Relaxed structures from a DFT study of gaseous Ni(CO)(CNMe); name: carbonyl(methyl isocyanide)nickel

They can include metastable forms and fragments. An ion may have rearranged or come apart. Learned potentials proposed many of the starting structures.

The neutral form of Ni(CO)(CNMe) (3 C, 3 H, 1 N, 1 Ni and 1 O atoms, singlet), relaxed in ωB97X-D3(BJ):
9
pbc="F F F"
Ni 1.204 -0.915 -1.485
C 2.322 -1.575 -2.644
O 3.069 -1.997 -3.397
C 0.111 -0.143 -0.207
N -0.561 0.349 0.601
C -1.38 0.955 1.594
H -2.38 1.114 1.189
H -0.947 1.912 1.886
H -1.438 0.3 2.463

The cation of Ni(CO)(CNMe) (3 C, 3 H, 1 N, 1 Ni and 1 O atoms, charge +1, doublet), relaxed in ωB97X-D3(BJ):
9
pbc="F F F"
Ni -0.023 2.131 -0.088
C -0.044 4.04 -0.168
O -0.056 5.156 -0.215
C -0.002 0.195 -0.007
N 0.01 -0.951 0.04
C 0.026 -2.384 0.099
H 1.055 -2.723 -0.013
H -0.374 -2.695 1.063
H -0.592 -2.769 -0.711

The anion of Ni(CO)(CNMe) (3 C, 3 H, 1 N, 1 Ni and 1 O atoms, charge -1, doublet), relaxed in ωB97X-D3(BJ):
9
pbc="F F F"
Ni 1.246 -0.966 -1.119
C 2.394 -2.133 -1.607
O 3.178 -2.935 -1.933
C 0.014 0.285 -0.595
N -0.812 1.119 -0.233
C -1.387 1.143 1.114
H -2.476 1.044 1.048
H -1.169 2.107 1.586
H -0.988 0.335 1.741
